Relaxed point defects in FeCo2Pd3 (P4/mmm)

Each is one defect in a periodic cell, named by the atoms that it adds and removes. Nearby atoms may have rearranged, and its site needn't be the most stable one. Unless it was free, the lattice is the bulk crystal's, which may come from another functional.

One Fe vacancy (Co54Fe26Pd81, net moment 206.4 μB), relaxed in r2SCAN:
161
Lattice="8.453 0 0 0 8.453 0 0 0 29.8874" pbc="T T T"
Fe 0 0 0.023
Fe 2.808 0 0.012
Fe 5.645 0 0.012
Fe 0 2.808 0.012
Fe 2.809 2.809 0.022
Fe 5.644 2.809 0.022
Fe 0 5.645 0.012
Fe 2.809 5.644 0.022
Fe 5.644 5.644 0.022
Co 1.404 1.404 1.42
Co 4.226 1.408 1.427
Co 7.049 1.404 1.42
Co 1.408 4.226 1.427
Co 4.226 4.226 1.439
Co 7.045 4.226 1.427
Co 1.404 7.049 1.42
Co 4.226 7.045 1.427
Co 7.049 7.049 1.42
Fe 2.794 0 2.836
Fe 5.659 0 2.836
Fe 0 2.794 2.836
Fe 0 5.659 2.836
Fe 2.807 2.807 2.869
Fe 5.646 2.807 2.869
Fe 2.807 5.646 2.869
Fe 5.646 5.646 2.869
Co 1.376 1.376 4.22
Co 7.077 1.376 4.22
Co 1.376 7.077 4.22
Co 7.077 7.077 4.22
Co 4.226 1.392 4.266
Co 1.392 4.226 4.266
Co 4.226 4.226 4.282
Co 7.061 4.226 4.266
Co 4.226 7.061 4.266
Co 0 0 5.621
Co 2.772 0 5.565
Co 5.681 0 5.565
Co 0 2.772 5.565
Co 2.781 2.781 5.564
Co 5.672 2.781 5.564
Co 0 5.681 5.565
Co 2.781 5.672 5.564
Co 5.672 5.672 5.564
Pd 4.226 1.404 7.227
Pd 1.404 4.226 7.227
Pd 4.226 4.226 7.19
Pd 7.049 4.226 7.227
Pd 4.226 7.049 7.227
Pd 1.41 1.41 7.267
Pd 7.042 1.41 7.267
Pd 1.41 7.042 7.267
Pd 7.042 7.042 7.267
Pd 0 0 9.213
Pd 2.825 0 9.2
Pd 5.628 0 9.2
Pd 0 2.825 9.2
Pd 2.823 2.823 9.183
Pd 5.63 2.823 9.183
Pd 0 5.628 9.2
Pd 2.823 5.63 9.183
Pd 5.63 5.63 9.183
Pd 1.412 1.412 11.114
Pd 4.226 1.414 11.113
Pd 7.041 1.412 11.114
Pd 1.414 4.226 11.113
Pd 4.226 4.226 11.11
Pd 7.039 4.226 11.113
Pd 1.412 7.041 11.114
Pd 4.226 7.039 11.113
Pd 7.041 7.041 11.114
Pd 0 0 13.016
Pd 2.819 0 13.017
Pd 5.634 0 13.017
Pd 0 2.819 13.017
Pd 2.818 2.818 13.021
Pd 5.635 2.818 13.021
Pd 0 5.634 13.017
Pd 2.818 5.635 13.021
Pd 5.635 5.635 13.021
Pd 1.409 1.409 14.926
Pd 4.226 1.408 14.927
Pd 7.044 1.409 14.926
Pd 1.408 4.226 14.927
Pd 4.226 4.226 14.929
Pd 7.044 4.226 14.927
Pd 1.409 7.044 14.926
Pd 4.226 7.044 14.927
Pd 7.044 7.044 14.926
Pd 0 0 16.834
Pd 2.818 0 16.835
Pd 5.635 0 16.835
Pd 0 2.818 16.835
Pd 2.817 2.817 16.836
Pd 5.636 2.817 16.836
Pd 0 5.635 16.835
Pd 2.817 5.636 16.836
Pd 5.636 5.636 16.836
Pd 1.408 1.408 18.74
Pd 4.226 1.408 18.74
Pd 7.045 1.408 18.74
Pd 1.408 4.226 18.74
Pd 4.226 4.226 18.74
Pd 7.044 4.226 18.74
Pd 1.408 7.045 18.74
Pd 4.226 7.044 18.74
Pd 7.045 7.045 18.74
Pd 0 0 20.661
Pd 2.817 0 20.66
Pd 5.636 0 20.66
Pd 0 2.817 20.66
Pd 2.817 2.817 20.659
Pd 5.636 2.817 20.659
Pd 0 5.636 20.66
Pd 2.817 5.636 20.659
Pd 5.636 5.636 20.659
Pd 1.409 1.409 22.613
Pd 4.226 1.409 22.611
Pd 7.044 1.409 22.613
Pd 1.409 4.226 22.611
Pd 4.226 4.226 22.609
Pd 7.044 4.226 22.611
Pd 1.409 7.044 22.613
Pd 4.226 7.044 22.611
Pd 7.044 7.044 22.613
Co 0 0 24.288
Co 2.82 0 24.288
Co 5.633 0 24.288
Co 0 2.82 24.288
Co 2.82 2.82 24.288
Co 5.633 2.82 24.288
Co 0 5.633 24.288
Co 2.82 5.633 24.288
Co 5.633 5.633 24.288
Co 1.411 1.411 25.623
Co 4.226 1.411 25.626
Co 7.042 1.411 25.623
Co 1.411 4.226 25.626
Co 4.226 4.226 25.629
Co 7.042 4.226 25.626
Co 1.411 7.042 25.623
Co 4.226 7.042 25.626
Co 7.042 7.042 25.623
Fe 0 0 27.029
Fe 2.819 0 27.032
Fe 5.634 0 27.032
Fe 0 2.819 27.032
Fe 2.818 2.818 27.039
Fe 5.634 2.818 27.039
Fe 0 5.634 27.032
Fe 2.818 5.634 27.039
Fe 5.634 5.634 27.039
Co 1.408 1.408 28.465
Co 4.226 1.407 28.475
Co 7.045 1.408 28.465
Co 1.407 4.226 28.475
Co 4.226 4.226 28.482
Co 7.046 4.226 28.475
Co 1.408 7.045 28.465
Co 4.226 7.046 28.475
Co 7.045 7.045 28.465
